Relaxed structures from a DFT study of these cases:
- the reaction Co* + 2 Cl* + TMEDA(g) → CoCl2(TMEDA)(g) (TMEDA = tetramethylethylenediamine) at the added Co atom (originally bonded to 4 Cl) on CoCl2(10-14) with one added CoCl2 unit
- the etch reaction CoCl2(s) + TMEDA(g) → CoCl2(TMEDA)(g) (TMEDA = tetramethylethylenediamine) of bulk CoCl2 (R-3m)
- the added Co atom (originally bonded to 4 Cl) carrying 1 TMEDA (TMEDA = tetramethylethylenediamine) on CoCl2(10-14) with one added CoCl2 unit
- the reaction Co(TMEDA)* + 2 Cl* → CoCl2(TMEDA)(g) (TMEDA = tetramethylethylenediamine) at the added Co atom (originally bonded to 4 Cl) on CoCl2(10-14) with one added CoCl2 unit
- the reaction Co* + 2 Cl* → CoCl2(g) at the added Co atom (originally bonded to 4 Cl) on CoCl2(10-14) with one added CoCl2 unit
- the reaction Co* + TMEDA(g) → Co(TMEDA)* (TMEDA = tetramethylethylenediamine) at the added Co atom (originally bonded to 4 Cl) on CoCl2(10-14) with one added CoCl2 unit

They can include metastable forms and reference structures, such as a clean host or a free molecule. Learned potentials proposed many of the starting structures, and made any amorphous part.

A slab (C6Cl50Co25H16N2, net moment 75 μB), relaxed in r2SCAN+rVV10 with the first 18 atoms held:
99
Lattice="12.6963 0 0 4.9352 11.6979 0 0 0 30" pbc="T T F"
Cl 12.586 0.162 6.004
Cl 2.826 2.115 6
Cl 5.766 4.064 6.002
Cl 8.706 6.013 6.003
Cl 11.646 7.96 6.004
Cl 14.584 9.909 6.005
Cl 7.898 0.851 6.411
Cl 10.836 2.801 6.411
Cl 13.774 4.753 6.413
Cl 4.016 6.702 6.414
Cl 6.955 8.65 6.414
Cl 9.894 10.598 6.411
Co 10.335 0.365 6.519
Co 13.272 2.317 6.518
Co 3.514 4.268 6.518
Co 6.454 6.216 6.52
Co 9.395 8.165 6.52
Co 12.332 10.114 6.519
Co 7.801 0.998 8.814
Co 10.739 2.947 8.816
Cl 8.353 3.356 8.84
Co 13.67 4.914 8.823
Co 3.904 6.875 8.839
Co 6.839 8.819 8.839
Co 9.785 10.761 8.819
Cl 10.204 0.565 8.859
Cl 5.418 1.41 8.859
Cl 13.138 2.521 8.856
Cl 3.373 4.487 8.853
Cl 11.286 5.301 8.862
Cl 6.306 6.437 8.856
Cl 14.225 7.272 8.898
Cl 9.245 8.382 8.853
Cl 4.461 9.221 8.938
Cl 12.197 10.32 8.855
Cl 7.396 11.163 8.895
Cl 7.742 1.111 11.254
Co 5.372 1.51 11.301
Cl 2.989 1.956 11.274
Cl 10.658 3.044 11.257
Co 8.281 3.462 11.26
Cl 5.885 3.906 11.258
Cl 13.593 4.994 11.265
Co 11.211 5.384 11.303
Cl 8.803 5.841 11.261
Cl 3.836 6.935 11.293
Co 14.143 7.351 11.347
Cl 11.723 7.753 11.271
Cl 6.808 8.903 11.292
Cl 9.746 10.861 11.258
Co 7.361 11.266 11.343
Co 4.408 9.298 11.405
Cl 14.702 9.699 11.465
Cl 4.982 11.664 11.472
Co 2.809 2.178 13.595
Co 5.719 4.118 13.585
Co 8.679 6.078 13.588
Co 11.596 8.031 13.587
Cl 5.295 1.708 13.733
Cl 8.168 3.622 13.67
Cl 11.06 5.532 13.732
Cl 13.946 7.404 13.779
Cl 4.357 9.36 13.797
Cl 7.407 11.453 13.767
Co 0.042 0.084 13.923
Co 14.586 9.779 13.914
Cl 13.27 2.417 14.005
Cl 12.229 10.197 13.959
Cl 10.358 0.375 14.111
Cl 3.496 4.322 14.167
Cl 6.446 6.236 14.191
Cl 9.359 8.205 14.174
H 10.208 2.705 15.308
H 8.263 1.272 15.429
Cl 14.595 9.671 16.33
Cl 5.12 11.648 16.339
C 10.197 2.848 16.384
C 8.208 1.463 16.497
H 9.633 3.758 16.618
H 7.593 2.354 16.673
H 11.225 2.95 16.733
Co 15.62 11.621 16.759
H 7.747 0.599 16.977
N 9.572 1.675 17.034
C 9.509 1.897 18.5
H 8.616 2.478 18.755
H 10.374 2.497 18.785
N 15.649 11.491 18.913
H 12.129 1.37 19.011
H 13.58 11.681 18.976
H 16.368 9.531 19.104
H 14.609 9.67 19.066
H 5.019 11.456 19.235
C 9.515 0.583 19.253
C 15.521 10.126 19.444
C 11.934 0.401 19.466
H 9.463 0.768 20.336
H 15.502 10.139 20.542
H 11.847 0.518 20.555

A slab (C6Cl50Co25H16N2, net moment 75 μB), relaxed in r2SCAN+rVV10 with the first 18 atoms held:
99
Lattice="12.6963 0 0 4.9352 11.6979 0 0 0 30" pbc="T T F"
Cl 12.586 0.162 6.004
Cl 2.826 2.115 6
Cl 5.766 4.064 6.002
Cl 8.706 6.013 6.003
Cl 11.646 7.96 6.004
Cl 14.584 9.909 6.005
Cl 7.898 0.851 6.411
Cl 10.836 2.801 6.411
Cl 13.774 4.753 6.413
Cl 4.016 6.702 6.414
Cl 6.955 8.65 6.414
Cl 9.894 10.598 6.411
Co 10.335 0.365 6.519
Co 13.272 2.317 6.518
Co 3.514 4.268 6.518
Co 6.454 6.216 6.52
Co 9.395 8.165 6.52
Co 12.332 10.114 6.519
Co 7.8 0.995 8.816
Co 10.743 2.946 8.817
Co 13.678 4.919 8.823
Co 3.904 6.88 8.84
Co 6.833 8.822 8.84
Co 9.777 10.756 8.82
Cl 10.206 0.563 8.857
Cl 5.412 1.401 8.853
Cl 13.145 2.525 8.855
Cl 8.359 3.348 8.852
Cl 3.379 4.493 8.854
Cl 11.297 5.303 8.855
Cl 6.303 6.442 8.86
Cl 14.229 7.28 8.897
Cl 9.237 8.38 8.855
Cl 4.454 9.229 8.925
Cl 12.19 10.316 8.854
Cl 7.386 11.163 8.895
Cl 5.9 3.878 11.247
Cl 8.826 5.818 11.248
Cl 7.737 1.093 11.25
Co 5.364 1.491 11.292
Cl 2.98 1.962 11.269
Cl 10.678 3.042 11.252
Co 8.302 3.432 11.287
Cl 13.615 5.012 11.265
Co 11.233 5.384 11.293
Cl 3.836 6.967 11.306
Cl 11.724 7.763 11.268
Cl 6.777 8.917 11.304
Cl 9.717 10.849 11.26
Co 7.337 11.278 11.349
Co 14.141 7.374 11.351
Co 4.382 9.334 11.382
Cl 14.69 9.726 11.445
Cl 4.956 11.685 11.45
Co 2.797 2.182 13.593
Co 5.772 4.054 13.572
Co 8.722 6.009 13.573
Co 11.591 8.031 13.59
Cl 5.276 1.673 13.707
Cl 8.2 3.587 13.713
Cl 11.103 5.538 13.709
Cl 13.955 7.472 13.78
Cl 4.297 9.447 13.833
Cl 7.33 11.48 13.769
Co 12.589 0.23 13.878
Co 14.506 9.948 13.875
Cl 10.263 0.487 13.994
Cl 13.269 2.498 13.994
Cl 6.453 6.233 13.998
Cl 12.152 10.211 13.964
Cl 3.555 4.308 14.209
Cl 9.343 8.149 14.216
H 4.297 7.259 15.426
H 6.281 8.665 15.559
Cl 0.14 0.069 16.329
Cl 14.484 9.717 16.343
C 4.323 7.092 16.499
C 6.34 8.444 16.622
H 4.881 6.171 16.699
H 6.935 7.536 16.765
H 3.301 6.995 16.864
Co 16.592 9.991 16.929
H 6.819 9.285 17.123
N 4.973 8.245 17.16
C 5.029 8.018 18.626
H 4.151 7.437 18.908
H 5.91 7.418 18.882
N 16.58 10.165 19.036
H 12.744 0.257 19.104
H 5.946 9.906 19.116
H 10.993 0.453 19.185
H 15.133 8.627 19.207
H 14.509 10.262 19.321
C 5.056 9.333 19.384
C 16.765 11.541 19.521
C 15.338 9.618 19.606
H 5.092 9.146 20.467
H 16.812 11.561 20.618
H 15.408 9.566 20.7

A slab (C6Cl50Co25H16N2, net moment 75 μB), relaxed in r2SCAN+rVV10 with the first 18 atoms held:
99
Lattice="12.6963 0 0 4.9352 11.6979 0 0 0 30" pbc="T T F"
Cl 12.586 0.162 6.004
Cl 2.826 2.115 6
Cl 5.766 4.064 6.002
Cl 8.706 6.013 6.003
Cl 11.646 7.96 6.004
Cl 14.584 9.909 6.005
Cl 7.898 0.851 6.411
Cl 10.836 2.801 6.411
Cl 13.774 4.753 6.413
Cl 4.016 6.702 6.414
Cl 6.955 8.65 6.414
Cl 9.894 10.598 6.411
Co 10.335 0.365 6.519
Co 13.272 2.317 6.518
Co 3.514 4.268 6.518
Co 6.454 6.216 6.52
Co 9.395 8.165 6.52
Co 12.332 10.114 6.519
Co 7.802 0.997 8.815
Co 10.741 2.944 8.817
Cl 8.353 3.353 8.844
Co 13.672 4.915 8.822
Co 3.902 6.881 8.84
Co 6.835 8.823 8.842
Co 9.783 10.759 8.822
Cl 10.207 0.564 8.861
Cl 5.418 1.405 8.863
Cl 13.139 2.521 8.858
Cl 3.374 4.489 8.855
Cl 11.286 5.299 8.851
Cl 6.301 6.443 8.858
Cl 14.226 7.276 8.896
Cl 9.242 8.382 8.854
Cl 4.455 9.235 8.929
Cl 12.197 10.32 8.856
Cl 7.393 11.163 8.907
Cl 7.746 1.107 11.258
Co 5.376 1.497 11.305
Cl 2.994 1.942 11.292
Cl 10.658 3.047 11.258
Co 8.278 3.457 11.27
Cl 5.882 3.894 11.267
Cl 13.595 4.997 11.261
Co 11.212 5.391 11.281
Cl 8.798 5.835 11.259
Cl 3.834 6.957 11.292
Co 14.145 7.36 11.348
Cl 11.729 7.759 11.254
Cl 6.791 8.907 11.295
Cl 9.745 10.851 11.264
Co 4.388 9.339 11.382
Co 7.355 11.259 11.365
Cl 14.691 9.72 11.491
Cl 4.983 11.688 11.525
Co 2.868 2.126 13.619
Co 5.737 4.121 13.594
Co 8.674 6.079 13.585
Co 11.615 8.016 13.573
Cl 5.316 1.681 13.74
Cl 8.159 3.617 13.695
Cl 11.069 5.54 13.697
Cl 13.959 7.394 13.776
Cl 4.333 9.393 13.782
Cl 7.42 11.407 13.796
Co 0.053 0.038 14.03
Cl 13.325 2.357 14.032
Co 14.613 9.78 13.969
Cl 12.264 10.175 13.961
Cl 10.289 0.497 14.209
Cl 3.517 4.287 14.185
Cl 6.441 6.256 14.163
Cl 9.381 8.198 14.173
H 11.314 3.115 15.339
H 9.615 3.039 15.767
H 7.521 0.815 15.958
C 10.609 3.238 16.155
Cl 14.802 9.621 16.339
Cl 5.034 11.461 16.408
H 10.661 4.275 16.515
Co 10.503 0.162 16.579
H 12.43 10.897 16.671
H 13.001 2.493 16.828
C 7.505 0.261 16.897
N 10.949 2.301 17.238
H 8.25 2.57 17.218
H 6.602 0.528 17.46
N 8.711 0.589 17.687
C 12.326 2.591 17.673
C 8.665 2.017 18.061
H 12.383 3.615 18.066
H 12.628 1.885 18.447
C 10.051 2.513 18.384
H 13.7 10.401 18.61
H 10.019 3.579 18.654
H 7.988 2.165 18.912
C 13.668 11.448 18.902
H 10.465 1.973 19.239
H 12.771 11.633 19.505
H 14.55 11.673 19.501

A slab (C6Cl50Co25H16N2, net moment 75 μB), relaxed in r2SCAN+rVV10 with the first 18 atoms held:
99
Lattice="12.6963 0 0 4.9352 11.6979 0 0 0 30" pbc="T T F"
Cl 12.586 0.162 6.004
Cl 2.826 2.115 6
Cl 5.766 4.064 6.002
Cl 8.706 6.013 6.003
Cl 11.646 7.96 6.004
Cl 14.584 9.909 6.005
Cl 7.898 0.851 6.411
Cl 10.836 2.801 6.411
Cl 13.774 4.753 6.413
Cl 4.016 6.702 6.414
Cl 6.955 8.65 6.414
Cl 9.894 10.598 6.411
Co 10.335 0.365 6.519
Co 13.272 2.317 6.518
Co 3.514 4.268 6.518
Co 6.454 6.216 6.52
Co 9.395 8.165 6.52
Co 12.332 10.114 6.519
Co 7.802 0.997 8.813
Co 10.74 2.944 8.816
Cl 8.353 3.355 8.837
Co 13.669 4.915 8.822
Co 3.904 6.876 8.842
Co 6.836 8.822 8.84
Co 9.785 10.76 8.818
Cl 10.206 0.563 8.859
Cl 5.42 1.408 8.857
Cl 13.139 2.521 8.856
Cl 3.372 4.488 8.853
Cl 11.285 5.299 8.862
Cl 6.304 6.44 8.857
Cl 14.225 7.273 8.899
Cl 9.244 8.382 8.853
Cl 4.457 9.225 8.94
Cl 12.197 10.319 8.855
Cl 7.395 11.164 8.895
Cl 7.744 1.11 11.251
Co 5.373 1.508 11.299
Cl 2.991 1.956 11.268
Cl 10.655 3.042 11.256
Co 8.276 3.465 11.255
Cl 5.882 3.905 11.255
Cl 13.593 4.992 11.264
Co 11.21 5.379 11.304
Cl 8.802 5.84 11.257
Cl 3.835 6.942 11.298
Co 14.141 7.349 11.348
Cl 11.722 7.748 11.263
Cl 6.803 8.906 11.295
Cl 9.746 10.858 11.255
Co 7.363 11.267 11.344
Co 4.401 9.31 11.405
Cl 14.699 9.701 11.479
Cl 4.984 11.67 11.484
Co 2.815 2.181 13.588
Co 5.728 4.122 13.583
Co 8.681 6.083 13.584
Co 11.592 8.029 13.577
Cl 5.297 1.705 13.727
Cl 8.165 3.619 13.667
Cl 11.055 5.531 13.731
Cl 13.938 7.392 13.778
Cl 4.343 9.383 13.809
Cl 7.421 11.453 13.767
Co 0.07 0.088 13.944
Co 14.577 9.758 13.936
Cl 12.228 10.199 13.931
Cl 13.273 2.423 13.981
Cl 10.35 0.409 14.118
Cl 3.505 4.321 14.166
Cl 6.45 6.243 14.183
Cl 9.359 8.212 14.164
H 8.165 1.228 15.397
H 10.046 2.776 15.477
Cl 14.548 9.666 16.332
Cl 5.127 11.693 16.339
C 8.062 1.332 16.474
Co 15.561 11.695 16.528
C 9.954 2.845 16.557
H 7.384 2.167 16.687
H 9.306 3.695 16.803
H 7.643 0.407 16.871
H 10.944 3.006 16.985
N 9.387 1.587 17.087
C 9.25 1.66 18.562
H 8.26 2.042 18.831
H 4.097 9.67 18.803
H 13.657 11.289 18.838
N 15.723 11.469 18.765
H 11.917 1.565 18.869
H 9.982 2.375 18.938
H 15.04 9.485 18.912
H 0.133 0.087 19.095
C 9.481 0.298 19.18
C 15.885 10.087 19.236
C 11.886 0.576 19.321
H 9.409 0.367 20.277
H 15.957 10.058 20.332
H 11.779 0.675 20.411

A molecule (C6Cl2CoH16N2, net moment 1 μB), relaxed in r2SCAN+rVV10:
27
C6Cl2CoH16N2
Co 0.328 -1.347 0.605
Cl 1.238 -1.903 2.502
Cl 0.044 -3.375 -0.133
N 0.107 -0.568 -1.265
C -1.158 -0.982 -1.91
C 1.231 -0.998 -2.12
C 0.131 0.904 -1.103
C -0.658 1.266 0.129
N -0.097 0.527 1.284
C 1.098 1.23 1.799
C -1.098 0.449 2.366
H -1.16 -2.065 -1.999
H -2.008 -0.688 -1.297
H -1.243 -0.514 -2.898
H 2.171 -0.732 -1.638
H 1.171 -0.513 -3.102
H 1.185 -2.078 -2.23
H -0.267 1.402 -1.996
H 1.172 1.211 -0.992
H -0.642 2.347 0.314
H -1.7 0.966 0.016
H 1.5 0.659 2.631
H 1.862 1.292 1.026
H 0.824 2.241 2.121
H -0.66 -0.089 3.202
H -1.4 1.457 2.678
H -1.97 -0.099 2.011
